Relaxed structures: R-3m Ba3As2O8(0001) on Pnna SnWO4(010)

2 cells of Ba3As2O8(0001) on 2 of SnWO4(010), with [1-210] along [100]; the film is strained by +0.0% and −3.3% in the plane and +1.3% along its normal. The learned potential PET-MAD placed the film on the substrate, for up to three pairs of terminations. DFT then relaxed up to 6 Å on each side of the interface, with the rest of the substrate held and the rest of the film rigid, and the same atoms of each slab alone.

The interface (12 As, 18 Ba, 112 O, 16 Sn and 16 W atoms), relaxed in r2SCAN+rVV10:
174
Lattice="0 5.5638 0 -9.9595 0 0 0 0 57.6" pbc="T T F"
Sn -6.196 3.904 6.909
Sn -1.216 3.904 6.909
O -5.584 2.086 7.758
O -0.604 2.086 7.758
O -9.495 4.723 7.806
O -4.515 4.723 7.806
O -7.212 3.66 8.847
O -2.232 3.66 8.847
O -7.641 0.748 8.891
O -2.661 0.748 8.891
W -6.26 1.724 9.423
W -1.28 1.724 9.423
W -8.725 4.558 9.465
W -3.746 4.558 9.465
O -5.145 0.427 10.001
O -0.165 0.427 10.001
O -9.7 3.183 10.032
O -4.72 3.183 10.032
O -6.981 2.248 11.093
O -2.001 2.248 11.093
O -7.972 5.019 11.156
O -2.992 5.019 11.156
Sn -8.573 1.391 12.324
Sn -3.593 1.391 12.324
Sn -6.366 4.173 12.324
Sn -1.387 4.173 12.324
O -6.977 0.553 13.54
O -1.998 0.553 13.54
O -7.962 3.335 13.54
O -2.982 3.335 13.54
O -9.958 2.081 14.683
O -4.978 2.081 14.683
O -4.981 4.863 14.683
O -0.001 4.863 14.683
W -6.225 0.894 15.241
W -1.245 0.894 15.241
W -8.714 3.675 15.241
W -3.735 3.675 15.241
O -7.471 2.081 15.798
O -2.491 2.081 15.798
O -7.468 4.863 15.798
O -2.489 4.863 15.798
O -5.472 0.553 16.941
O -0.492 0.553 16.941
O -9.467 3.335 16.941
O -4.487 3.335 16.941
Sn -8.856 1.391 18.158
Sn -3.877 1.391 18.158
Sn -6.083 4.173 18.158
Sn -1.103 4.173 18.158
O -5.472 2.229 19.374
O -0.492 2.229 19.374
O -9.467 5.011 19.374
O -4.487 5.011 19.374
O -7.471 0.701 20.517
O -2.491 0.701 20.517
O -7.468 3.483 20.517
O -2.489 3.483 20.517
W -6.225 1.888 21.074
W -1.245 1.888 21.074
W -8.714 4.67 21.074
W -3.735 4.67 21.074
O -9.958 0.701 21.632
O -4.978 0.701 21.632
O -4.981 3.483 21.632
O -0.001 3.483 21.632
O -6.977 2.229 22.775
O -1.998 2.229 22.775
O -7.962 5.011 22.775
O -2.982 5.011 22.775
Sn -8.573 1.391 23.991
Sn -3.593 1.391 23.991
Sn -6.366 4.173 23.991
Sn -1.387 4.173 23.991
O -1.975 0.512 25.131
O -6.948 0.542 25.184
O -7.989 3.375 25.186
O -3.031 3.371 25.206
O -0.226 2.351 26.304
O -9.792 5.132 26.337
O -5.209 2.348 26.399
O -4.828 5.106 26.515
W -1.239 0.98 26.825
W -6.267 0.999 26.892
W -8.686 3.807 26.884
W -3.686 3.76 26.936
O -2.735 1.903 27.267
O -7.744 1.984 27.328
O -2.275 4.749 27.451
O -7.34 4.811 27.476
O -0.646 0.85 28.6
O -9.451 3.494 28.572
O -5.695 0.875 28.674
O -4.168 3.335 28.69
Sn -3.817 1.346 29.438
Sn -8.894 1.701 29.473
Ba -1.709 4.104 30.275
Ba -6.719 5.482 31.063
O -4.608 1.54 31.448
O -9.888 2.307 31.362
O -9.389 5.191 31.481
O -4.358 4.261 31.572
O -1.944 0.589 31.838
O -6.812 2.983 31.891
As -0.341 0.859 32.212
As -5.159 2.944 32.254
O -6.672 0.162 33.664
Ba -8.722 3.483 33.735
O -1.677 3.558 33.693
Ba -3.621 0.236 33.788
O -9.909 0.939 33.838
O -4.832 2.85 33.894
As -6.826 0.461 35.32
As -1.836 3.263 35.34
O -7.583 1.91 35.737
O -2.584 1.82 35.806
O -5.269 0.437 35.996
O -0.269 3.282 36.013
O -2.714 4.55 36.02
O -7.718 4.738 35.97
Ba -0.201 0.471 36.498
Ba -5.18 3.252 36.498
Ba -3.518 0.474 38.173
Ba -8.498 3.256 38.173
O -6.062 1.835 38.733
O -1.042 1.884 38.744
O -1.083 4.617 38.733
O -6.022 4.666 38.744
O -8.429 0.5 38.769
O -3.449 3.282 38.769
As -6.833 0.465 39.351
As -1.853 3.247 39.351
O -3.552 0.483 40.787
O -8.531 3.265 40.787
Ba -0.199 0.472 40.916
Ba -5.179 3.254 40.916
O -6.809 0.459 41.046
O -1.829 3.241 41.046
As -3.527 0.478 42.482
As -8.507 3.26 42.482
O -1.931 0.444 43.062
O -4.339 1.84 43.088
O -9.276 1.89 43.101
O -6.911 3.226 43.062
O -9.319 4.622 43.088
O -4.297 4.672 43.101
Ba -6.84 0.471 43.661
Ba -1.86 3.252 43.661
Ba -0.199 0.474 45.335
Ba -5.178 3.256 45.335
O -5.109 0.5 45.932
O -2.743 1.835 45.896
O -7.682 1.884 45.907
O -0.129 3.282 45.932
O -7.722 4.617 45.896
O -2.702 4.666 45.907
As -3.513 0.465 46.494
As -8.492 3.247 46.494
O -0.243 0.476 47.919
O -5.223 3.258 47.919
Ba -6.824 0.47 48.109
Ba -1.844 3.252 48.109
O -3.484 0.46 48.185
O -8.464 3.242 48.185
As -0.199 0.471 49.615
As -5.178 3.253 49.615
O -8.562 0.466 50.185
O -0.969 1.836 50.243
O -5.958 1.89 50.235
O -3.582 3.247 50.185
O -5.948 4.618 50.243
O -0.979 4.671 50.235
Ba -3.495 0.474 50.678
Ba -8.475 3.256 50.678

The strained slab of R-3m Ba3As2O8(0001) alone (12 As, 18 Ba and 48 O atoms), relaxed in r2SCAN+rVV10:
78
Lattice="0 5.5638 0 -9.9595 0 0 0 0 33.6" pbc="T T F"
Ba -6.882 0.476 7.056
Ba -1.902 3.258 7.056
O -1.811 0.473 7.531
O -9.404 1.842 7.458
O -4.416 1.899 7.451
O -6.791 3.255 7.531
O -4.425 4.626 7.459
O -9.396 4.679 7.452
As -0.211 0.476 8.086
As -5.191 3.258 8.086
O -6.87 0.47 9.541
O -1.89 3.25 9.541
Ba -3.563 0.481 9.61
Ba -8.542 3.261 9.61
O -0.143 0.471 9.779
O -5.124 3.251 9.779
As -6.857 0.476 11.233
As -1.878 3.259 11.233
O -5.259 0.476 11.792
O -7.651 1.851 11.806
O -2.671 1.888 11.817
O -0.28 3.258 11.792
O -2.671 4.633 11.805
O -7.65 4.669 11.816
Ba -0.2 0.474 12.378
Ba -5.179 3.256 12.378
Ba -3.518 0.477 14.053
Ba -8.497 3.259 14.053
O -8.428 0.503 14.65
O -6.061 1.838 14.614
O -1.041 1.888 14.625
O -3.448 3.285 14.65
O -1.082 4.62 14.614
O -6.021 4.67 14.625
As -6.832 0.469 15.231
As -1.852 3.251 15.231
O -3.551 0.487 16.667
O -8.53 3.269 16.667
Ba -0.198 0.476 16.797
Ba -5.178 3.258 16.797
O -6.808 0.463 16.926
O -1.828 3.245 16.926
As -3.526 0.482 18.362
As -8.506 3.264 18.362
O -1.93 0.448 18.942
O -6.91 3.23 18.942
O -4.338 1.843 18.968
O -9.275 1.894 18.982
O -9.318 4.625 18.968
O -4.296 4.676 18.982
Ba -6.839 0.474 19.541
Ba -1.859 3.256 19.541
Ba -0.198 0.477 21.216
Ba -5.177 3.259 21.216
O -5.108 0.503 21.812
O -2.742 1.838 21.776
O -7.681 1.888 21.788
O -0.128 3.285 21.812
O -7.721 4.62 21.776
O -2.701 4.67 21.788
As -3.511 0.468 22.374
As -8.491 3.25 22.374
O -0.242 0.48 23.8
O -5.222 3.262 23.8
Ba -6.823 0.474 23.99
Ba -1.843 3.256 23.99
O -3.483 0.464 24.066
O -8.463 3.246 24.066
As -0.198 0.475 25.496
As -5.177 3.257 25.496
O -8.561 0.469 26.066
O -0.968 1.84 26.123
O -5.957 1.893 26.116
O -3.581 3.251 26.066
O -5.947 4.622 26.123
O -0.978 4.675 26.116
Ba -3.494 0.477 26.559
Ba -8.474 3.259 26.559
